Relaxed structures: P41212 Ti5Si4(001) on Fm-3m TiC(100)

1 cell of Ti5Si4(001) on 5 of TiC(100), with [010] along [01-3]; the film is strained by +2.4% and +2.4% in the plane and −1.0% along its normal. The learned potential PET-MAD placed the film on the substrate, for up to three pairs of terminations. DFT then relaxed up to 6 Å on each side of the interface, with the rest of the substrate held and the rest of the film rigid, and the same atoms of each slab alone.

The interface (30 C, 16 Si and 50 Ti atoms), relaxed in r2SCAN+rVV10:
96
Lattice="3.0589 6.1178 0 -6.1178 3.0589 0 0 0 38.4" pbc="T T F"
C -0.001 0 7.402
C -3.06 3.059 7.402
C -0.001 3.059 7.402
C -3.06 6.118 7.402
C -0.001 6.118 7.402
Ti -1.531 1.53 7.503
Ti -4.59 4.589 7.503
Ti -1.531 4.589 7.503
Ti 1.528 4.589 7.503
Ti -1.531 7.648 7.503
Ti -0.001 0.002 9.592
C -1.531 1.529 9.575
Ti -3.06 3.061 9.592
Ti -0.001 3.061 9.592
C -4.59 4.588 9.575
C -1.531 4.588 9.575
C 1.528 4.588 9.575
Ti -3.06 6.12 9.592
Ti -0.001 6.12 9.592
C -1.531 7.647 9.575
Ti -1.531 1.532 11.736
C -3.059 3.058 11.728
C 0 3.058 11.728
Ti -4.589 4.591 11.736
Ti -1.531 4.591 11.736
Ti 1.528 4.591 11.736
C -3.059 6.117 11.728
C 0 6.117 11.728
C 3.059 6.117 11.728
Ti -1.53 7.65 11.736
Ti 0.002 0.004 13.884
C -1.528 1.528 13.908
Ti -3.061 3.058 13.871
Ti 0.006 3.057 13.884
C -4.59 4.589 13.897
C -1.526 4.588 13.905
C 1.527 4.59 13.904
Ti -3.062 6.121 13.88
Ti 0.005 6.117 13.877
C -1.531 7.649 13.89
Ti -1.517 1.52 16.02
C -3.036 3.054 16.026
Ti -4.596 4.607 16.034
Ti -1.511 4.574 16
Ti 1.521 4.59 16.027
C -3.064 6.124 16.039
Ti -1.53 7.655 16.011
C -0.008 0.015 16.082
C -0.002 3.059 16.106
C 0.003 6.107 16.091
Ti -3.021 3.059 18.034
Ti -3.025 6.125 18.068
C -1.551 7.639 18.127
Ti 0.008 0.04 18.162
Ti -0.004 3.047 18.247
C -4.524 4.576 18.235
Ti -0.037 6.1 18.163
C -1.572 4.595 18.346
C 1.521 4.594 18.303
C -1.543 1.535 18.399
Si -1.4 8.081 19.915
Ti -3.682 4.513 20.236
Ti 1.697 4.472 20.305
Ti -1.959 1.483 20.517
Si 0.33 2.423 21.116
Si -2.308 6.529 21.412
Ti -1.021 4.432 21.682
Ti -5.673 3.015 21.895
Si 1.059 5.777 22.446
Si -3.169 3.266 22.484
Ti -4.175 6.08 23.067
Ti -0.979 2.007 23.341
Ti -0.904 7.121 23.743
Si -0.051 4.394 24.103
Si -4.898 3.738 24.289
Ti 2.084 5.671 24.819
Ti -2.453 4.101 24.858
Si -2.847 6.531 25.408
Si -2.206 1.64 25.596
Ti 0.545 2.58 25.973
Ti -0.444 5.559 26.353
Ti -4.51 2.41 26.752
Si 1.949 4.592 27.117
Si -1.802 3.337 27.283
Ti -2.928 5.511 27.832
Ti -1.417 0.862 27.902
Si -5.117 4.306 28.446
Si -0.844 6.747 28.613
Ti 0.147 3.993 28.858
Ti -3.005 8.051 29.406
Ti -3.096 2.963 29.641
Si -4.064 5.66 30.2
Si 0.833 6.231 30.292
Ti -0.129 1.381 30.76
Ti -1.671 5.918 30.841
Si -1.087 3.587 31.125

The strained slab of P41212 Ti5Si4(001) alone (16 Si and 20 Ti atoms), relaxed in r2SCAN+rVV10:
36
Lattice="3.0589 6.1178 0 -6.1178 3.0589 0 0 0 25.6" pbc="T T F"
Si -2.022 8.325 7.037
Ti 1.7 4.335 7.707
Ti -3.629 4.446 7.764
Ti -2.812 1.593 8.449
Si 0.204 2.349 8.389
Si -2.178 6.576 8.677
Ti -1.066 4.396 9.222
Ti -5.67 2.967 9.408
Si 1.073 5.686 9.839
Si -3.228 3.408 10.064
Ti -4.097 6.059 10.397
Ti -1.033 1.98 10.739
Ti -0.928 7.12 11.181
Si -0.025 4.339 11.552
Si -4.906 3.745 11.777
Ti -2.425 4.106 12.343
Ti 2.101 5.649 12.25
Si -2.828 6.521 12.858
Si -2.187 1.63 13.045
Ti 0.564 2.57 13.423
Ti -0.424 5.549 13.803
Ti -4.49 2.4 14.202
Si 1.969 4.582 14.567
Si -1.783 3.327 14.733
Ti -2.909 5.502 15.282
Ti -1.398 0.852 15.352
Si -5.098 4.296 15.896
Si -0.825 6.737 16.063
Ti 0.166 3.983 16.308
Ti -2.985 8.041 16.856
Ti -3.077 2.953 17.091
Si -4.044 5.65 17.649
Si 0.852 6.222 17.741
Ti -0.11 1.371 18.21
Ti -1.652 5.908 18.291
Si -1.068 3.577 18.575

The interface (30 C, 16 Si and 50 Ti atoms), relaxed in r2SCAN+rVV10:
96
Lattice="3.0589 6.1178 0 -6.1178 3.0589 0 0 0 38.4" pbc="T T F"
C -0.001 0 7.367
C -3.06 3.059 7.367
C -0.001 3.059 7.367
C -3.06 6.118 7.367
C -0.001 6.118 7.367
Ti -1.531 1.53 7.468
Ti -4.59 4.589 7.468
Ti -1.531 4.589 7.468
Ti 1.528 4.589 7.468
Ti -1.531 7.648 7.468
C -1.531 1.529 9.54
C -4.59 4.588 9.54
C -1.531 4.588 9.54
C 1.528 4.588 9.54
C -1.531 7.647 9.54
Ti -0.001 0.002 9.557
Ti -3.06 3.061 9.557
Ti -0.001 3.061 9.557
Ti -3.06 6.12 9.557
Ti -0.001 6.12 9.557
Ti -1.531 1.532 11.702
C -3.059 3.058 11.694
C 0 3.058 11.694
Ti -4.589 4.591 11.702
Ti -1.531 4.591 11.702
Ti 1.528 4.591 11.702
C -3.059 6.117 11.694
C 0 6.117 11.694
C 3.059 6.117 11.694
Ti -1.53 7.65 11.702
Ti -3.06 3.058 13.846
Ti -0.001 3.061 13.847
Ti -3.055 6.12 13.847
Ti -0.004 6.117 13.843
Ti 3.057 6.116 13.841
C -1.532 1.53 13.873
C -4.588 4.588 13.868
C -1.53 4.589 13.87
C 1.525 4.587 13.867
C -1.53 7.649 13.861
C -0.007 0.008 16.02
Ti -1.541 1.544 15.976
C -0.009 3.048 16.047
Ti -4.581 4.586 15.975
Ti -1.535 4.58 15.99
Ti 1.531 4.588 15.991
C -3.055 6.11 16.036
C -0.005 6.127 16.03
Ti -1.528 7.647 15.983
C -3.05 3.061 16.053
Ti -0.015 0.04 18.053
Ti 0.022 3.006 18.107
C 1.497 4.562 18.136
Ti -3.091 6.094 18.117
Ti 0.007 6.132 18.07
Ti -3.058 3.084 18.168
C -4.593 4.598 18.196
C -1.546 7.678 18.188
C -1.504 4.585 18.281
C -1.53 1.504 18.353
Si 1.69 4.834 20
Ti -1.811 7.737 20.157
Ti -1.158 4.685 20.3
Ti -1.867 1.248 20.606
Si -3.225 3.352 20.993
Ti -3.601 5.779 21.398
Si -0.026 2.661 21.768
Si -1.073 6.409 22.119
Ti -5.076 2.913 22.647
Ti 1.104 4.952 22.609
Ti -1.859 4.042 23.234
Si -1.093 1.21 23.401
Si -2.836 6.685 23.772
Ti 1.068 2.49 24.159
Ti -0.384 7.096 24.406
Si -3.778 3.414 24.873
Si -0.033 4.629 24.993
Ti 2.663 5.559 25.398
Ti -1.383 2.414 25.784
Ti -2.385 5.402 26.167
Si -5.124 4.503 26.522
Si 0.329 6.312 26.74
Ti -3.852 2.363 27.239
Ti 0.722 3.85 27.295
Si -2.988 7.281 27.869
Si -1.783 3.616 28.018
Ti -0.765 0.863 28.332
Ti -3.983 4.89 28.764
Ti -0.999 5.899 29.279
Si -0.076 3.243 29.643
Si -1.844 8.559 29.57
Ti -2.548 2.867 30.336
Ti 2.096 4.333 30.268
Si 1.121 6.591 30.737
Ti 0.517 1.277 31.04
Si -3.085 5.207 31.151

The strained slab of P41212 Ti5Si4(001) alone (16 Si and 20 Ti atoms), relaxed in r2SCAN+rVV10:
36
Lattice="3.0589 6.1178 0 -6.1178 3.0589 0 0 0 25.6" pbc="T T F"
Ti -1.595 7.691 7.154
Si 2.075 5.236 7.582
Ti -0.629 4.561 7.763
Si -3.1 3.551 7.9
Ti -2.084 1.274 8.447
Ti -3.605 5.942 8.553
Si 0.056 2.587 9.159
Si -1.191 6.418 9.289
Ti -5.125 2.875 9.558
Ti 1.018 4.969 10.015
Ti -1.907 4.037 10.452
Si -1.044 1.204 10.784
Si -2.869 6.726 10.981
Ti 1.086 2.517 11.504
Ti -0.39 7.079 11.599
Si -3.84 3.379 12.08
Si -0.129 4.615 12.288
Ti 2.605 5.542 12.663
Ti -1.442 2.398 13.049
Ti -2.444 5.385 13.432
Si -5.182 4.487 13.788
Si 0.27 6.296 14.006
Ti -3.91 2.346 14.505
Ti 0.663 3.834 14.56
Si -3.046 7.265 15.134
Si -1.842 3.6 15.283
Ti -0.824 0.847 15.598
Ti -4.042 4.874 16.029
Ti -1.058 5.883 16.544
Si -1.902 8.542 16.836
Si -0.135 3.227 16.909
Ti 2.038 4.317 17.533
Ti -2.606 2.851 17.601
Si 1.062 6.575 18.003
Ti 0.458 1.261 18.305
Si -3.143 5.191 18.416

The interface (30 C, 16 Si and 50 Ti atoms), relaxed in r2SCAN+rVV10:
96
Lattice="3.0589 6.1178 0 -6.1178 3.0589 0 0 0 38.4" pbc="T T F"
C -0.001 0 7.334
C -3.06 3.059 7.334
C -0.001 3.059 7.334
C -3.06 6.118 7.334
C -0.001 6.118 7.334
Ti -1.531 1.53 7.435
Ti -4.59 4.589 7.435
Ti -1.531 4.589 7.435
Ti 1.528 4.589 7.435
Ti -1.531 7.648 7.435
Ti -0.001 0.002 9.524
C -1.531 1.529 9.507
Ti -3.06 3.061 9.524
Ti -0.001 3.061 9.524
C -4.59 4.588 9.507
C -1.531 4.588 9.507
C 1.528 4.588 9.507
Ti -3.06 6.12 9.524
Ti -0.001 6.12 9.524
C -1.531 7.647 9.507
Ti -1.531 1.532 11.668
C -3.059 3.058 11.661
C 0 3.058 11.661
Ti -4.589 4.591 11.668
Ti -1.531 4.591 11.668
Ti 1.528 4.591 11.668
C -3.059 6.117 11.661
C 0 6.117 11.661
C 3.059 6.117 11.661
Ti -1.53 7.65 11.668
C -1.535 1.528 13.827
Ti -3.067 3.054 13.796
Ti 0.007 3.057 13.805
C -4.592 4.596 13.838
C 1.526 4.586 13.845
Ti -3.069 6.125 13.806
Ti 0.001 6.121 13.804
Ti 3.052 6.118 13.806
C -1.534 7.647 13.841
C -1.531 4.591 13.852
Ti -1.537 1.541 15.928
Ti -4.573 4.599 15.942
Ti -1.534 4.589 15.894
Ti -1.547 7.634 15.945
C -3.054 3.079 15.967
C -0.004 3.07 16.034
Ti 1.52 4.587 15.97
C -0.021 6.106 16.033
C 3.046 6.116 15.956
C -3.048 6.106 16.058
Ti 0.005 0.031 17.966
Ti -3.124 3.062 17.994
C -1.566 1.529 18.13
Ti 0.04 3.005 18.091
Ti -0.017 6.156 18.089
C -4.619 4.553 18.233
Ti -3.048 6.147 18.186
C -1.532 7.725 18.209
C 1.526 4.576 18.257
C -1.48 4.548 18.756
Si 2.143 4.911 20.023
Ti -1.757 1.797 20.113
Si -2.685 4.356 20.282
Ti -4.834 3.12 20.456
Ti -0.287 4.703 20.768
Si -0.659 7.082 21.408
Si 0.256 2.298 21.47
Ti -3.295 6.231 21.921
Ti 1.835 6.197 22.24
Ti -2.179 2.995 22.687
Si -1.944 8.291 23.004
Si 0.467 3.963 23.213
Ti -5.248 4.558 23.816
Ti -0.638 6.141 23.763
Si -2.834 4.948 24.309
Si -1.593 1.228 24.526
Ti -3.737 7.693 24.848
Ti -3.825 2.552 25.281
Ti -0.839 3.552 25.663
Si -1.734 6.294 26.038
Si 0.073 0.834 26.233
Ti -3.878 5.016 26.706
Ti 0.667 6.578 26.812
Si 1.055 4.168 27.329
Si -2.639 2.953 27.528
Ti -2.31 8.09 27.868
Ti -1.336 5.144 28.291
Ti -0.312 2.171 28.73
Si -3.788 6.065 29.009
Si 0.001 7.352 29.165
Ti 1.234 5.207 29.75
Ti -3.323 3.744 29.855
Si -5.724 3.212 30.359
Ti -2.004 6.734 30.576
Si -0.907 4.155 30.683
Ti 1.088 2.592 31.142

The strained slab of P41212 Ti5Si4(001) alone (16 Si and 20 Ti atoms), relaxed in r2SCAN+rVV10:
36
Lattice="3.0589 6.1178 0 -6.1178 3.0589 0 0 0 25.6" pbc="T T F"
Si 2.093 5.309 7.077
Ti -1.767 1.685 7.239
Si -2.598 4.126 7.564
Ti -4.915 3.218 7.951
Ti -0.198 4.745 8.013
Si -0.655 7.144 8.669
Si 0.15 2.31 8.762
Ti -3.362 6.267 9.017
Ti 1.773 6.224 9.541
Ti -2.204 2.971 10.028
Si -1.993 8.266 10.288
Si 0.472 3.972 10.448
Ti -0.674 6.129 11.027
Ti -5.295 4.551 11.088
Si -2.881 4.963 11.563
Si -1.637 1.218 11.814
Ti -3.781 7.67 12.143
Ti -3.861 2.544 12.556
Ti -0.875 3.545 12.938
Si -1.771 6.287 13.312
Si 0.036 0.827 13.507
Ti -3.915 5.009 13.981
Ti 0.631 6.571 14.087
Si 1.019 4.161 14.604
Si -2.675 2.946 14.803
Ti -2.347 8.082 15.143
Ti -1.373 5.137 15.566
Ti -0.349 2.164 16.005
Si -3.825 6.058 16.284
Si -0.036 7.345 16.44
Ti 1.197 5.2 17.025
Ti -3.36 3.737 17.13
Si -5.761 3.204 17.634
Ti -2.041 6.726 17.851
Si -0.944 4.148 17.958
Ti 1.051 2.585 18.417
